Relaxed structures: Pnma Ni2Ge(100) on P6/mmm VB2(10-11)

2 cells of Ni2Ge(100) on 5 of VB2(10-11), with [010] along [10-1-2]; the film is strained by +4.8% and +4.2% in the plane and −4.2% along its normal. The learned potential PET-MAD placed the film on the substrate, for up to three pairs of terminations. DFT then relaxed up to 6 Å on each side of the interface, with the rest of the substrate held and the rest of the film rigid, and the same atoms of each slab alone.

The interface (60 B, 20 Ge, 40 Ni and 30 V atoms), relaxed in r2SCAN+rVV10:
150
Lattice="0 7.9332 0 -7.464 -3.9666 0 0 0 35.84" pbc="T T F"
B -7.463 -2.754 6.602
B -5.97 1.213 6.602
B -2.985 1.213 6.602
B -4.477 5.179 6.602
B -1.492 5.179 6.602
B -5.971 -2.117 7.027
V -4.479 -0.404 7.024
V -1.493 -0.404 7.024
B -4.478 1.85 7.027
B -1.492 1.85 7.027
V -5.971 3.562 7.024
V -2.986 3.562 7.024
V 0 3.562 7.024
B -2.985 5.816 7.027
B 0 5.816 7.027
B -5.971 -1.061 8.525
B -2.985 -1.061 8.525
B -4.478 2.905 8.525
B -1.492 2.905 8.525
B 0 6.872 8.525
V -7.463 -2.759 8.897
V -5.97 1.208 8.897
V -2.985 1.208 8.897
V -4.478 5.175 8.897
V -1.492 5.175 8.897
B -4.478 -0.495 9.188
B -1.493 -0.495 9.188
B -5.971 3.472 9.188
B -2.985 3.472 9.188
B 0 3.472 9.188
B -4.479 0.622 10.499
B -1.493 0.622 10.499
B -5.972 4.589 10.499
B -2.986 4.589 10.499
B 0 4.589 10.499
V -5.971 -1.09 10.821
V -2.986 -1.09 10.821
V -4.478 2.877 10.821
V -1.493 2.877 10.821
V 0 6.844 10.821
B -5.971 1.175 11.148
B -2.986 1.175 11.148
B 0 1.175 11.148
B -4.478 5.141 11.148
B -1.493 5.141 11.148
B -4.478 -1.668 12.455
B -5.971 2.298 12.455
B -2.986 2.298 12.455
B 0 2.298 12.455
B -1.493 6.265 12.455
V -4.48 0.596 12.763
V -1.492 0.599 12.77
V -5.971 4.565 12.771
V -2.988 4.564 12.767
V 0.001 4.567 12.78
B -5.974 -1.109 13.107
B -2.983 -1.107 13.106
B -4.478 2.862 13.105
B -1.49 2.86 13.109
B 0 6.829 13.109
B -5.978 0.015 14.413
B -2.977 0.02 14.414
B -0.003 0.013 14.433
B -4.481 3.986 14.418
B -1.489 3.981 14.423
V -4.481 -1.679 14.727
V -5.977 2.283 14.726
V -2.974 2.295 14.735
V -1.493 6.249 14.726
V -0.001 2.279 14.754
B -4.477 0.569 15.051
B -1.49 0.58 15.097
B -5.976 4.542 15.091
B -2.98 4.538 15.072
B -0.005 4.533 15.091
B -4.485 1.72 16.311
B -2.978 5.692 16.341
B -5.985 -2.247 16.408
B -1.478 1.715 16.438
B -0.007 5.674 16.403
V -5.974 -0.018 16.619
V -2.973 -0.018 16.617
V -4.489 3.957 16.622
V -7.459 3.95 16.67
V -1.485 3.956 16.674
B -4.47 -1.625 16.977
B -5.971 2.29 17.032
B -3.005 2.329 16.978
B -1.491 6.264 17.067
B -7.46 -1.677 17.161
Ni -4.385 1.586 18.251
Ni -3.082 5.671 18.308
Ni -5.749 -2.264 18.386
Ni -1.773 1.72 18.457
Ge -7.273 1.035 18.663
Ni -6.08 3.151 18.881
Ni -1.178 6.921 19.037
Ge -3.805 3.743 19.235
Ge -3.334 -0.08 19.402
Ni -5.664 -0.19 19.612
Ge -0.008 0.843 19.634
Ni -1.571 4.069 19.877
Ni -4.255 -2.022 20.543
Ni -4.289 1.95 20.666
Ni -6.942 2.024 20.979
Ge -1.843 2.109 21.221
Ni -6.819 -1.754 21.313
Ge -1.876 6.015 21.264
Ge -5.612 4.042 21.583
Ni -3.068 0.075 21.849
Ge -5.582 0.177 21.842
Ni -3.218 4.019 21.851
Ni -0.504 0.128 22.293
Ni -0.651 4.138 22.381
Ni -4.92 -1.874 22.963
Ni -5.038 2.17 22.993
Ni -2.408 2.096 23.56
Ni -2.408 6.063 23.56
Ge -7.413 -1.852 23.664
Ge -7.413 2.114 23.664
Ge -3.681 0.132 24.12
Ge -3.681 4.098 24.12
Ni -6.139 0.113 24.221
Ni -6.139 4.079 24.221
Ni -1.265 0.113 24.797
Ni -1.265 4.08 24.797
Ni -4.334 -1.849 25.375
Ni -4.334 2.118 25.375
Ni -6.888 -1.833 25.948
Ni -6.888 2.134 25.948
Ge -1.851 2.114 26.113
Ge -1.851 6.08 26.113
Ge -5.632 0.14 26.539
Ge -5.632 4.107 26.539
Ni -3.193 0.124 26.655
Ni -3.193 4.09 26.655
Ni -0.592 0.175 27.111
Ni -0.592 4.141 27.111
Ni -5.012 -1.857 27.851
Ni -5.012 2.11 27.851
Ni -2.567 2.094 28.322
Ni -2.567 6.06 28.322
Ni -6.282 0.117 28.825
Ni -6.282 4.083 28.825
Ge -0.143 2.1 28.854
Ge -0.143 6.067 28.854
Ge -3.856 0.115 28.98
Ge -3.856 4.082 28.98
Ni -1.47 0.105 29.291
Ni -1.47 4.072 29.291

The strained slab of Pnma Ni2Ge(100) alone (20 Ge and 40 Ni atoms), relaxed in r2SCAN+rVV10:
60
Lattice="0 7.9332 0 -7.464 -3.9666 0 0 0 24" pbc="T T F"
Ni -5.216 -1.856 6.586
Ni -5.215 2.112 6.586
Ge -0.1 2.117 6.864
Ge -0.1 6.08 6.864
Ge -3.872 0.133 7.041
Ge -3.877 4.1 7.042
Ni -2.518 2.124 7.056
Ni -2.518 6.085 7.055
Ni -6.293 0.131 7.582
Ni -6.3 4.098 7.579
Ni -1.285 0.135 7.995
Ni -1.278 4.102 7.997
Ni -4.314 -1.842 8.753
Ni -4.314 2.111 8.753
Ni -6.955 -1.849 9.187
Ni -6.954 2.116 9.187
Ge -1.92 2.118 9.333
Ge -1.92 6.084 9.333
Ge -5.599 0.128 9.775
Ge -5.6 4.094 9.769
Ni -3.168 0.135 9.926
Ni -3.173 4.102 9.92
Ni -0.583 0.146 10.429
Ni -0.586 4.113 10.43
Ni -5.079 -1.865 11.076
Ni -5.079 2.106 11.076
Ni -2.452 2.098 11.633
Ni -2.452 6.065 11.633
Ge -7.457 -1.85 11.737
Ge -7.457 2.117 11.737
Ge -3.725 0.134 12.192
Ge -3.725 4.1 12.192
Ni -6.184 0.115 12.294
Ni -6.184 4.081 12.294
Ni -1.309 0.115 12.87
Ni -1.309 4.082 12.87
Ni -4.378 -1.847 13.448
Ni -4.378 2.12 13.448
Ni -6.932 -1.83 14.021
Ni -6.932 2.136 14.021
Ge -1.895 2.116 14.186
Ge -1.895 6.082 14.186
Ge -5.676 0.142 14.611
Ge -5.676 4.109 14.611
Ni -3.238 0.126 14.727
Ni -3.238 4.092 14.727
Ni -0.636 0.177 15.184
Ni -0.636 4.143 15.184
Ni -5.056 -1.855 15.924
Ni -5.056 2.111 15.924
Ni -2.612 2.095 16.395
Ni -2.612 6.062 16.395
Ni -6.326 0.119 16.897
Ge -0.187 2.102 16.926
Ni -6.326 4.085 16.897
Ge -0.187 6.069 16.926
Ge -3.9 0.117 17.052
Ge -3.9 4.083 17.052
Ni -1.515 0.107 17.364
Ni -1.515 4.074 17.364
